Relaxed surfaces of CrNaV4O12 (P-1)

Miller indices refer to the conventional cell with roughly a = 5.0 Å, b = 7.1 Å, c = 6.8 Å, alpha = 90.0°, beta = 111.0°, gamma = 69.3°. A slab's termination, or an adsorbate's site, needn't be the most stable one. Unless it was free, the lattice is the bulk crystal's, which may come from another functional.

A (010) slab with OH added as an adsorbate (Cr8HNa8O97V32, net moment 1 μB), relaxed in r2SCAN+U with the first 46 atoms held:
146
Lattice="9.9278 0 0 -0.0522 12.6515 0 0 0 27.7253" pbc="T T F"
O 3.522 9.703 5.495
O 6.155 2.925 5.568
O 0.738 2.678 5.706
O 8.032 9.493 5.737
Na 6.624 7.646 6.232
Na 9.23 0.866 6.441
V 4.081 9.681 6.983
V 1.477 3.012 7.101
V 6.549 3.06 7.098
V 8.971 9.599 7.051
O 0.265 10.922 7.217
O 2.588 4.441 7.258
O 7.629 4.503 7.339
O 5.353 10.898 7.294
O 4.614 8.105 7.436
O 9.32 8.031 7.58
O 7.232 1.592 7.679
O 1.975 1.537 7.771
O 5.227 3.541 8.155
O 0.26 3.588 8.218
O 3.075 10.287 8.309
O 1.584 6.84 8.416
O 6.626 6.867 8.424
O 8.113 10.276 8.43
O 4.136 0.306 8.7
O 9.142 0.275 8.738
V 2.482 5.471 8.691
V 7.488 5.471 8.792
V -0.018 11.495 8.946
V 4.962 11.58 8.917
O 4.041 5.921 9.119
O 9.029 5.884 9.297
Cr 0.05 7.59 9.349
Cr 5.021 7.603 9.29
O 0.93 9.347 9.514
O 1.506 11.976 9.495
O 6.478 12.061 9.482
Cr 2.534 1.057 9.553
Cr 7.533 1.091 9.56
O 5.948 9.314 9.584
O 3.454 2.731 9.815
O 8.431 2.767 9.866
V 5.002 3.315 9.927
V 0.059 3.33 9.985
V 2.515 9.801 9.994
V 7.493 9.776 10.118
O 1.675 4.787 10.126
O 6.602 4.759 10.117
O 3.381 8.397 10.151
O 0.963 1.972 10.316
O 5.94 1.99 10.292
O 8.367 8.38 10.284
O 4.116 10.99 10.449
O 9.075 11.006 10.518
O 5.583 6.986 11.098
O 0.714 7.058 11.155
O 3.099 0.53 11.376
O 8.069 0.557 11.398
O 4.758 4.233 11.549
O 9.787 4.234 11.584
O 2.192 10.328 11.759
O 7.164 10.368 11.825
V 1.259 5.644 11.864
V 6.252 5.641 11.858
V 3.776 11.837 12.077
V 8.698 11.859 12.141
O 7.782 6.094 12.248
O 2.821 5.985 12.347
Na 1.221 1.675 12.567
O 7.244 3.71 12.575
Na 3.759 7.983 12.606
O 0.257 12.339 12.638
O 5.24 12.363 12.592
Na 6.297 1.697 12.654
O 2.331 3.564 12.656
Na 8.818 7.967 12.665
O 4.713 9.959 12.931
O 9.678 9.952 12.96
V 3.756 4.194 13.104
V 8.725 4.156 13.147
V 1.294 10.351 13.381
V 6.223 10.398 13.444
O 0.335 5.653 13.459
O 5.377 5.693 13.483
O 2.793 11.746 13.672
O 7.67 11.815 13.722
O 9.364 2.751 13.834
O 4.569 2.909 13.914
O 1.905 8.97 14.12
O 6.841 9.036 14.177
O 8.332 4.984 14.723
O 3.385 5.06 14.739
O 1.622 1.392 14.821
O 6.636 1.415 15.025
O 9.099 7.66 15.023
O 4.126 7.592 15.061
O 0.934 11.262 15.081
V 2.636 0.122 15.171
O 4.15 0.802 15.233
V 5.062 6.226 15.223
O 5.816 11.265 15.173
V 9.841 6.196 15.267
V 7.51 0.034 15.358
O 9.087 0.55 15.48
Cr 0.057 2.249 15.641
Cr 5.075 2.442 15.708
O 0.98 3.982 15.691
O 6.584 6.751 15.728
O 5.992 4.014 15.774
O 1.542 6.581 15.781
Cr 2.479 8.339 15.929
Cr 7.535 8.462 15.979
O 8.443 10.221 16.042
O 3.487 9.992 16.087
V 2.473 4.535 16.208
O 3.407 3.149 16.419
V 7.649 4.44 16.441
V 5.016 10.481 16.55
V 0.09 10.615 16.463
O 8.425 2.996 16.55
O 9.1 5.713 16.805
O 0.919 9.19 16.758
O 4.469 5.769 16.926
O 5.964 9.17 16.895
O 2.433 12.49 16.926
O 7.229 12.504 17.154
O 0.71 1.833 17.419
O 5.257 1.822 17.433
O 8.255 8.002 17.683
O 2.872 7.865 17.809
O 0.099 11.592 17.942
O 7.229 4.932 18.029
O 2.239 5.007 17.966
O 4.83 11.552 17.95
V 5.926 0.334 18.137
V 1.26 0.374 18.068
V 3.454 6.309 18.23
V 8.128 6.528 18.585
Na 3.122 2.757 18.784
Na 0.693 8.264 18.809
O 9.487 6.421 19.438
O 1.991 0.722 19.462
O 6.314 0.583 19.649
O 4.149 6.246 19.679
H 5.962 6.676 19.736
O 6.921 6.834 19.828

A (010) slab with O added as an adsorbate (Cr8Na8O97V32, net moment 2 μB), relaxed in r2SCAN+U with the first 46 atoms held:
145
Lattice="9.9278 0 0 -0.0522 12.6515 0 0 0 27.7253" pbc="T T F"
O 3.522 9.703 5.495
O 6.155 2.925 5.568
O 0.738 2.678 5.706
O 8.032 9.493 5.737
Na 6.624 7.646 6.232
Na 9.23 0.866 6.441
V 4.081 9.681 6.983
V 1.477 3.012 7.101
V 6.549 3.06 7.098
V 8.971 9.599 7.051
O 0.265 10.922 7.217
O 2.588 4.441 7.258
O 7.629 4.503 7.339
O 5.353 10.898 7.294
O 4.614 8.105 7.436
O 9.32 8.031 7.58
O 7.232 1.592 7.679
O 1.975 1.537 7.771
O 5.227 3.541 8.155
O 0.26 3.588 8.218
O 3.075 10.287 8.309
O 1.584 6.84 8.416
O 6.626 6.867 8.424
O 8.113 10.276 8.43
O 4.136 0.306 8.7
O 9.142 0.275 8.738
V 2.482 5.471 8.691
V 7.488 5.471 8.792
V -0.018 11.495 8.946
V 4.962 11.58 8.917
O 4.041 5.921 9.119
O 9.029 5.884 9.297
Cr 0.05 7.59 9.349
Cr 5.021 7.603 9.29
O 0.93 9.347 9.514
O 1.506 11.976 9.495
O 6.478 12.061 9.482
Cr 2.534 1.057 9.553
Cr 7.533 1.091 9.56
O 5.948 9.314 9.584
O 3.454 2.731 9.815
O 8.431 2.767 9.866
V 5.002 3.315 9.927
V 0.059 3.33 9.985
V 2.515 9.801 9.994
V 7.493 9.776 10.118
O 1.684 4.786 10.13
O 6.602 4.764 10.12
O 3.381 8.398 10.152
O 0.966 1.975 10.323
O 5.939 1.99 10.293
O 8.366 8.379 10.282
O 4.114 10.991 10.451
O 9.072 11.006 10.518
O 0.715 7.045 11.143
O 5.582 6.993 11.108
O 3.107 0.535 11.379
O 8.061 0.555 11.396
O 4.754 4.245 11.544
O 9.773 4.242 11.574
O 2.196 10.33 11.759
O 7.154 10.353 11.824
V 1.286 5.641 11.86
V 6.231 5.64 11.871
V 3.762 11.832 12.079
V 8.706 11.867 12.146
O 7.767 6.077 12.273
O 2.82 6.029 12.36
Na 1.276 1.689 12.583
O 7.234 3.691 12.581
Na 3.791 7.976 12.632
Na 8.798 7.974 12.622
O 5.237 12.337 12.604
O 0.258 12.363 12.636
Na 6.277 1.684 12.651
O 2.305 3.634 12.654
O 4.712 9.949 12.939
O 9.679 9.96 12.948
V 8.718 4.148 13.125
V 3.768 4.195 13.123
V 1.297 10.345 13.38
V 6.222 10.403 13.425
O 0.328 5.668 13.454
O 5.353 5.689 13.5
O 2.769 11.74 13.664
O 7.678 11.801 13.713
O 9.372 2.757 13.82
O 4.53 2.892 13.879
O 1.9 8.964 14.122
O 6.853 9.034 14.177
O 8.345 4.98 14.724
O 1.628 1.386 14.843
O 3.393 5.042 14.792
O 6.623 1.393 15.004
O 9.059 7.682 14.97
O 4.115 7.565 15.113
O 0.93 11.247 15.087
O 5.819 11.265 15.15
V 2.589 0.077 15.204
V 9.843 6.224 15.21
O 4.118 0.694 15.318
V 5.063 6.204 15.277
V 7.512 0.033 15.358
O 9.092 0.548 15.457
Cr 0.048 2.247 15.635
Cr 5.031 2.352 15.705
O 0.963 3.98 15.689
O 1.504 6.628 15.749
O 6.603 6.774 15.727
O 6.03 4.072 15.796
Cr 2.472 8.349 15.941
Cr 7.53 8.48 15.954
O 8.442 10.213 16.018
O 3.485 10.007 16.066
V 2.469 4.48 16.23
V 7.612 4.433 16.384
O 8.39 2.995 16.502
O 3.369 3.093 16.48
V 5.013 10.499 16.52
V 0.08 10.621 16.48
O 9.095 5.769 16.792
O 0.91 9.201 16.803
O 5.993 9.162 16.816
O 4.542 5.77 16.995
O 2.344 12.453 16.969
O 7.239 12.478 17.13
O 0.643 1.828 17.427
O 8.272 8.026 17.485
O 5.3 1.8 17.573
O 2.878 7.878 17.811
O 2.204 5.047 17.933
O 4.831 11.53 17.91
O 0.024 11.582 17.959
V 1.19 0.38 18.096
O 7.244 4.946 18.088
V 5.958 0.323 18.171
V 3.447 6.311 18.251
V 8.136 6.448 18.45
Na 3.36 2.604 18.816
Na 0.819 8.257 18.889
O 1.93 0.728 19.486
O 9.385 6.423 19.5
O 7.031 7.222 19.56
O 6.337 0.478 19.701
O 3.961 6.224 19.756

A (010) slab with O added as an adsorbate (Cr8Na8O97V32, net moment 2 μB), relaxed in r2SCAN+U with the first 46 atoms held:
145
Lattice="9.9278 0 0 -0.0522 12.6515 0 0 0 27.7253" pbc="T T F"
O 3.522 9.703 5.495
O 6.155 2.925 5.568
O 0.738 2.678 5.706
O 8.032 9.493 5.737
Na 6.624 7.646 6.232
Na 9.23 0.866 6.441
V 4.081 9.681 6.983
V 1.477 3.012 7.101
V 6.549 3.06 7.098
V 8.971 9.599 7.051
O 0.265 10.922 7.217
O 2.588 4.441 7.258
O 7.629 4.503 7.339
O 5.353 10.898 7.294
O 4.614 8.105 7.436
O 9.32 8.031 7.58
O 7.232 1.592 7.679
O 1.975 1.537 7.771
O 5.227 3.541 8.155
O 0.26 3.588 8.218
O 3.075 10.287 8.309
O 1.584 6.84 8.416
O 6.626 6.867 8.424
O 8.113 10.276 8.43
O 4.136 0.306 8.7
O 9.142 0.275 8.738
V 2.482 5.471 8.691
V 7.488 5.471 8.792
V -0.018 11.495 8.946
V 4.962 11.58 8.917
O 4.041 5.921 9.119
O 9.029 5.884 9.297
Cr 0.05 7.59 9.349
Cr 5.021 7.603 9.29
O 0.93 9.347 9.514
O 1.506 11.976 9.495
O 6.478 12.061 9.482
Cr 2.534 1.057 9.553
Cr 7.533 1.091 9.56
O 5.948 9.314 9.584
O 3.454 2.731 9.815
O 8.431 2.767 9.866
V 5.002 3.315 9.927
V 0.059 3.33 9.985
V 2.515 9.801 9.994
V 7.493 9.776 10.118
O 1.684 4.786 10.128
O 6.603 4.764 10.12
O 3.381 8.398 10.151
O 0.966 1.974 10.323
O 5.94 1.989 10.293
O 8.365 8.38 10.284
O 4.114 10.991 10.452
O 9.071 11.007 10.518
O 0.715 7.046 11.142
O 5.58 6.993 11.105
O 3.108 0.535 11.38
O 8.062 0.555 11.396
O 4.754 4.245 11.542
O 9.774 4.242 11.574
O 2.197 10.329 11.761
O 7.152 10.356 11.826
V 1.283 5.641 11.864
V 6.233 5.642 11.867
V 3.761 11.833 12.081
V 8.707 11.867 12.147
O 7.766 6.086 12.268
O 2.821 6.027 12.361
Na 1.272 1.693 12.584
Na 6.278 1.687 12.648
O 7.237 3.696 12.58
Na 3.776 7.983 12.618
Na 8.837 7.96 12.63
O 5.236 12.336 12.607
O 0.26 12.363 12.636
O 2.305 3.633 12.653
O 4.715 9.945 12.946
O 9.676 9.965 12.944
V 3.769 4.194 13.119
V 8.721 4.155 13.127
V 1.292 10.35 13.38
V 6.225 10.403 13.427
O 0.324 5.673 13.451
O 5.354 5.689 13.495
O 2.767 11.743 13.667
O 7.682 11.803 13.716
O 9.373 2.765 13.825
O 4.532 2.892 13.877
O 1.893 8.968 14.122
O 6.86 9.039 14.187
O 8.341 4.989 14.723
O 1.628 1.39 14.845
O 3.398 5.042 14.786
O 6.624 1.4 15.001
O 9.053 7.685 14.992
O 4.114 7.572 15.099
O 0.923 11.247 15.09
V 2.59 0.081 15.205
V 9.847 6.223 15.229
O 5.819 11.269 15.151
O 4.118 0.697 15.316
V 5.056 6.209 15.263
V 7.514 0.042 15.356
O 9.092 0.559 15.462
Cr 0.051 2.257 15.639
Cr 5.033 2.356 15.703
O 0.971 3.988 15.687
O 1.517 6.63 15.744
O 6.599 6.771 15.716
O 6.031 4.073 15.802
Cr 2.472 8.352 15.938
Cr 7.526 8.469 15.959
O 8.44 10.199 16.033
O 3.48 10.016 16.064
V 2.477 4.486 16.231
V 7.611 4.45 16.382
O 8.396 3.017 16.509
O 3.371 3.095 16.478
V 5.011 10.503 16.517
V 0.079 10.617 16.484
O 9.12 5.766 16.79
O 0.91 9.197 16.805
O 5.986 9.157 16.801
O 4.525 5.771 16.976
O 2.345 12.456 16.969
O 7.239 12.481 17.128
O 0.647 1.833 17.429
O 8.234 8.009 17.504
O 5.3 1.801 17.573
O 2.879 7.882 17.808
O 2.208 5.046 17.938
O 4.835 11.529 17.912
O 0.027 11.582 17.962
V 1.191 0.382 18.096
O 7.233 4.99 18.081
V 5.959 0.326 18.17
V 3.447 6.314 18.246
V 8.141 6.461 18.493
Na 3.356 2.611 18.813
Na 0.845 8.297 18.909
O 9.501 6.382 19.449
O 1.932 0.729 19.486
O 6.343 0.484 19.699
O 3.988 6.232 19.742
O 7.226 7.152 19.752

A (010) slab with O added as an adsorbate (Cr8Na8O97V32, net moment 2 μB), relaxed in r2SCAN+U with the first 46 atoms held:
145
Lattice="9.9278 0 0 -0.0522 12.6515 0 0 0 27.7253" pbc="T T F"
O 3.522 9.703 5.495
O 6.155 2.925 5.568
O 0.738 2.678 5.706
O 8.032 9.493 5.737
Na 6.624 7.646 6.232
Na 9.23 0.866 6.441
V 4.081 9.681 6.983
V 1.477 3.012 7.101
V 6.549 3.06 7.098
V 8.971 9.599 7.051
O 0.265 10.922 7.217
O 2.588 4.441 7.258
O 7.629 4.503 7.339
O 5.353 10.898 7.294
O 4.614 8.105 7.436
O 9.32 8.031 7.58
O 7.232 1.592 7.679
O 1.975 1.537 7.771
O 5.227 3.541 8.155
O 0.26 3.588 8.218
O 3.075 10.287 8.309
O 1.584 6.84 8.416
O 6.626 6.867 8.424
O 8.113 10.276 8.43
O 4.136 0.306 8.7
O 9.142 0.275 8.738
V 2.482 5.471 8.691
V 7.488 5.471 8.792
V -0.018 11.495 8.946
V 4.962 11.58 8.917
O 4.041 5.921 9.119
O 9.029 5.884 9.297
Cr 0.05 7.59 9.349
Cr 5.021 7.603 9.29
O 0.93 9.347 9.514
O 1.506 11.976 9.495
O 6.478 12.061 9.482
Cr 2.534 1.057 9.553
Cr 7.533 1.091 9.56
O 5.948 9.314 9.584
O 3.454 2.731 9.815
O 8.431 2.767 9.866
V 5.002 3.315 9.927
V 0.059 3.33 9.985
V 2.515 9.801 9.994
V 7.493 9.776 10.118
O 1.683 4.786 10.127
O 6.604 4.764 10.12
O 3.381 8.398 10.151
O 0.965 1.974 10.323
O 5.94 1.99 10.293
O 8.365 8.381 10.285
O 4.114 10.992 10.453
O 9.071 11.007 10.518
O 0.716 7.047 11.141
O 5.58 6.994 11.102
O 3.107 0.536 11.381
O 8.062 0.555 11.397
O 4.755 4.244 11.539
O 9.775 4.24 11.576
O 2.196 10.331 11.761
O 7.15 10.36 11.826
V 1.281 5.642 11.866
V 6.236 5.644 11.864
V 3.759 11.833 12.082
V 8.707 11.867 12.147
O 7.766 6.091 12.268
O 2.82 6.023 12.361
Na 1.264 1.695 12.587
Na 6.278 1.691 12.647
O 7.239 3.703 12.581
Na 3.771 7.985 12.61
Na 8.852 7.952 12.642
O 5.234 12.335 12.609
O 0.261 12.362 12.636
O 2.308 3.627 12.653
O 4.715 9.944 12.947
O 9.671 9.967 12.941
V 3.771 4.192 13.115
V 8.723 4.162 13.13
O 0.323 5.674 13.449
V 1.287 10.354 13.378
V 6.224 10.406 13.426
O 5.353 5.689 13.487
O 2.761 11.744 13.668
O 7.685 11.806 13.719
O 9.369 2.771 13.833
O 4.537 2.893 13.878
O 1.887 8.972 14.119
O 6.864 9.045 14.192
O 8.342 4.999 14.727
O 3.407 5.042 14.781
O 1.622 1.388 14.851
O 6.624 1.404 15.001
O 9.049 7.689 15.014
O 4.114 7.584 15.084
O 0.913 11.245 15.094
O 5.818 11.274 15.148
V 2.586 0.081 15.207
V 9.859 6.224 15.245
O 4.115 0.698 15.316
V 5.048 6.216 15.251
V 7.514 0.046 15.356
O 9.089 0.569 15.467
Cr 0.049 2.265 15.646
Cr 5.035 2.355 15.704
O 0.983 3.989 15.679
O 1.536 6.637 15.731
O 6.598 6.765 15.694
O 6.038 4.066 15.808
Cr 2.475 8.359 15.931
Cr 7.519 8.456 15.957
O 8.436 10.186 16.048
O 3.471 10.03 16.055
V 2.487 4.487 16.228
V 7.61 4.47 16.38
O 8.401 3.042 16.525
O 3.377 3.095 16.48
V 5.005 10.506 16.509
V 0.075 10.609 16.489
O 9.172 5.755 16.791
O 0.91 9.191 16.812
O 5.969 9.152 16.778
O 4.523 5.777 16.964
O 2.344 12.457 16.973
O 7.241 12.479 17.128
O 0.646 1.835 17.434
O 8.17 7.986 17.524
O 5.301 1.795 17.573
O 2.899 7.894 17.799
O 2.212 5.049 17.931
O 4.838 11.523 17.912
O 0.029 11.577 17.966
V 1.188 0.381 18.098
O 7.216 5.059 18.064
V 5.961 0.321 18.17
V 3.448 6.319 18.239
V 8.164 6.477 18.543
Na 3.36 2.604 18.815
Na 0.935 8.382 18.951
O 9.733 6.327 19.29
O 1.929 0.723 19.489
O 6.345 0.479 19.699
O 3.986 6.237 19.734
O 7.513 7.043 19.919

A (010) slab with O2H added as an adsorbate (Cr8HNa8O98V32, net moment 1 μB), relaxed in r2SCAN+U with the first 46 atoms held:
147
Lattice="9.9278 0 0 -0.0522 12.6515 0 0 0 27.7253" pbc="T T F"
O 3.522 9.703 5.495
O 6.155 2.925 5.568
O 0.738 2.678 5.706
O 8.032 9.493 5.737
Na 6.624 7.646 6.232
Na 9.23 0.866 6.441
V 4.081 9.681 6.983
V 1.477 3.012 7.101
V 6.549 3.06 7.098
V 8.971 9.599 7.051
O 0.265 10.922 7.217
O 2.588 4.441 7.258
O 7.629 4.503 7.339
O 5.353 10.898 7.294
O 4.614 8.105 7.436
O 9.32 8.031 7.58
O 7.232 1.592 7.679
O 1.975 1.537 7.771
O 5.227 3.541 8.155
O 0.26 3.588 8.218
O 3.075 10.287 8.309
O 1.584 6.84 8.416
O 6.626 6.867 8.424
O 8.113 10.276 8.43
O 4.136 0.306 8.7
O 9.142 0.275 8.738
V 2.482 5.471 8.691
V 7.488 5.471 8.792
V -0.018 11.495 8.946
V 4.962 11.58 8.917
O 4.041 5.921 9.119
O 9.029 5.884 9.297
Cr 0.05 7.59 9.349
Cr 5.021 7.603 9.29
O 0.93 9.347 9.514
O 1.506 11.976 9.495
O 6.478 12.061 9.482
Cr 2.534 1.057 9.553
Cr 7.533 1.091 9.56
O 5.948 9.314 9.584
O 3.454 2.731 9.815
O 8.431 2.767 9.866
V 5.002 3.315 9.927
V 0.059 3.33 9.985
V 2.515 9.801 9.994
V 7.493 9.776 10.118
O 1.686 4.785 10.132
O 6.602 4.764 10.122
O 3.382 8.398 10.152
O 0.965 1.975 10.322
O 5.94 1.991 10.293
O 8.367 8.378 10.282
O 4.114 10.993 10.449
O 9.074 11.005 10.518
O 0.72 7.043 11.144
O 5.583 6.988 11.107
O 3.1 0.533 11.375
O 8.062 0.558 11.396
O 4.753 4.244 11.547
O 9.775 4.242 11.577
V 1.291 5.636 11.849
O 2.191 10.326 11.757
O 7.16 10.355 11.82
V 6.24 5.637 11.865
V 3.77 11.838 12.081
V 8.698 11.864 12.142
O 7.771 6.084 12.268
O 2.822 6.021 12.369
Na 1.271 1.676 12.584
O 7.232 3.698 12.582
Na 3.806 7.972 12.644
Na 8.778 7.987 12.63
O 0.253 12.35 12.637
O 5.235 12.361 12.599
Na 6.289 1.691 12.654
O 2.307 3.62 12.654
O 4.704 9.967 12.921
O 9.691 9.945 12.962
V 8.718 4.145 13.136
V 3.766 4.185 13.12
V 1.308 10.337 13.378
V 6.217 10.396 13.433
O 0.337 5.659 13.455
O 5.361 5.691 13.505
O 2.775 11.747 13.665
O 7.668 11.796 13.708
O 9.363 2.745 13.82
O 4.529 2.885 13.88
O 1.929 8.958 14.122
O 6.823 9.012 14.155
O 8.349 4.978 14.726
O 3.397 5.02 14.806
O 1.619 1.381 14.85
O 6.614 1.389 15.01
O 9.093 7.655 14.984
O 4.129 7.519 15.143
O 0.942 11.246 15.079
V 2.586 0.075 15.207
V 9.867 6.205 15.191
O 5.823 11.251 15.152
O 4.113 0.696 15.335
V 5.096 6.161 15.273
V 7.496 0.021 15.357
O 9.081 0.531 15.46
Cr 0.026 2.232 15.639
Cr 5.027 2.358 15.712
O 0.961 3.962 15.688
O 5.989 4.11 15.793
O 1.523 6.601 15.751
O 6.609 6.744 15.752
Cr 2.487 8.334 15.929
Cr 7.528 8.479 15.929
O 8.456 10.206 15.994
O 3.499 9.976 16.089
V 2.459 4.473 16.228
V 7.596 4.433 16.404
O 8.363 2.983 16.499
O 3.358 3.089 16.495
V 5.026 10.491 16.546
V 0.086 10.61 16.465
O 9.13 5.709 16.808
O 0.924 9.191 16.772
O 5.997 9.184 16.891
O 2.33 12.444 16.974
O 4.512 5.788 17.062
O 7.227 12.46 17.131
O 0.622 1.809 17.432
O 5.305 1.805 17.577
O 8.312 8.03 17.637
O 2.844 7.83 17.824
O 2.185 5.051 17.949
O 4.818 11.547 17.93
O 0.016 11.552 17.963
V 1.167 0.355 18.097
O 7.263 4.959 18.061
V 5.956 0.322 18.176
V 3.415 6.289 18.274
V 8.295 6.474 18.337
Na 3.338 2.511 18.788
Na 0.729 8.345 18.878
O 6.573 7.021 19.309
O 1.901 0.696 19.494
O 9.399 6.483 19.506
O 6.34 0.481 19.707
O 3.923 6.213 19.853
H 5.16 6.311 20.296
O 6.268 6.322 20.373

A (010) slab with O2H added as an adsorbate (Cr8HNa8O98V32, net moment 1 μB), relaxed in r2SCAN+U with the first 46 atoms held:
147
Lattice="9.9278 0 0 -0.0522 12.6515 0 0 0 27.7253" pbc="T T F"
O 3.522 9.703 5.495
O 6.155 2.925 5.568
O 0.738 2.678 5.706
O 8.032 9.493 5.737
Na 6.624 7.646 6.232
Na 9.23 0.866 6.441
V 4.081 9.681 6.983
V 1.477 3.012 7.101
V 6.549 3.06 7.098
V 8.971 9.599 7.051
O 0.265 10.922 7.217
O 2.588 4.441 7.258
O 7.629 4.503 7.339
O 5.353 10.898 7.294
O 4.614 8.105 7.436
O 9.32 8.031 7.58
O 7.232 1.592 7.679
O 1.975 1.537 7.771
O 5.227 3.541 8.155
O 0.26 3.588 8.218
O 3.075 10.287 8.309
O 1.584 6.84 8.416
O 6.626 6.867 8.424
O 8.113 10.276 8.43
O 4.136 0.306 8.7
O 9.142 0.275 8.738
V 2.482 5.471 8.691
V 7.488 5.471 8.792
V -0.018 11.495 8.946
V 4.962 11.58 8.917
O 4.041 5.921 9.119
O 9.029 5.884 9.297
Cr 0.05 7.59 9.349
Cr 5.021 7.603 9.29
O 0.93 9.347 9.514
O 1.506 11.976 9.495
O 6.478 12.061 9.482
Cr 2.534 1.057 9.553
Cr 7.533 1.091 9.56
O 5.948 9.314 9.584
O 3.454 2.731 9.815
O 8.431 2.767 9.866
V 5.002 3.315 9.927
V 0.059 3.33 9.985
V 2.515 9.801 9.994
V 7.493 9.776 10.118
O 1.687 4.787 10.133
O 6.602 4.761 10.121
O 3.382 8.398 10.151
O 0.965 1.975 10.321
O 5.94 1.992 10.293
O 8.368 8.378 10.28
O 4.114 10.994 10.448
O 9.074 11.005 10.518
O 0.72 7.045 11.147
O 5.581 6.983 11.101
O 3.098 0.533 11.374
O 8.061 0.56 11.396
O 4.747 4.245 11.547
O 9.778 4.243 11.575
O 2.192 10.325 11.757
O 7.164 10.352 11.822
V 1.282 5.636 11.857
V 6.25 5.636 11.856
V 3.772 11.84 12.08
V 8.695 11.864 12.141
O 7.774 6.098 12.254
O 2.818 6.012 12.384
Na 1.262 1.671 12.581
O 7.23 3.715 12.573
Na 3.811 7.965 12.649
Na 8.786 7.991 12.633
O 0.248 12.348 12.637
O 5.235 12.368 12.594
Na 6.294 1.7 12.657
O 2.305 3.608 12.655
O 4.707 9.968 12.92
O 9.7 9.942 12.969
V 8.72 4.147 13.14
V 3.758 4.19 13.113
V 1.316 10.332 13.382
V 6.22 10.393 13.438
O 0.329 5.65 13.454
O 5.371 5.702 13.503
O 2.779 11.747 13.665
O 7.663 11.796 13.706
O 9.355 2.739 13.813
O 4.531 2.902 13.882
O 1.942 8.95 14.122
O 6.823 9.012 14.162
O 8.341 4.978 14.718
O 1.611 1.382 14.847
O 3.395 5.016 14.821
O 6.609 1.396 15.011
O 9.094 7.663 14.984
O 0.95 11.244 15.079
V 2.588 0.084 15.202
V 9.847 6.204 15.208
O 4.134 7.486 15.162
O 5.821 11.252 15.153
O 4.11 0.714 15.326
V 5.129 6.14 15.261
V 7.487 0.025 15.356
O 9.075 0.525 15.452
Cr 0.012 2.225 15.636
Cr 5.023 2.375 15.713
O 0.947 3.954 15.692
O 5.966 4.15 15.793
O 1.515 6.588 15.755
O 6.622 6.746 15.752
Cr 2.494 8.316 15.921
Cr 7.541 8.482 15.94
O 8.466 10.205 15.997
O 3.508 9.956 16.092
V 2.442 4.472 16.22
V 7.594 4.44 16.42
O 8.348 2.98 16.487
O 3.35 3.095 16.503
V 5.029 10.486 16.55
V 0.097 10.603 16.465
O 9.1 5.715 16.799
O 0.938 9.184 16.769
O 6.008 9.189 16.899
O 2.336 12.452 16.967
O 4.557 5.829 17.121
O 7.227 12.463 17.13
O 0.608 1.801 17.428
O 5.305 1.811 17.574
O 8.318 8.029 17.647
O 2.852 7.801 17.821
O 4.814 11.551 17.925
O 2.214 5.069 17.95
O 0.029 11.545 17.962
V 1.17 0.355 18.093
O 7.274 4.933 18.07
V 5.953 0.325 18.172
V 3.444 6.284 18.285
V 8.251 6.492 18.394
Na 3.363 2.493 18.804
Na 0.703 8.334 18.865
O 6.624 7.041 19.39
O 1.906 0.702 19.488
O 9.409 6.481 19.508
O 6.332 0.484 19.703
O 3.923 6.207 19.932
H 4.898 6.249 20.282
O 6.368 6.256 20.4
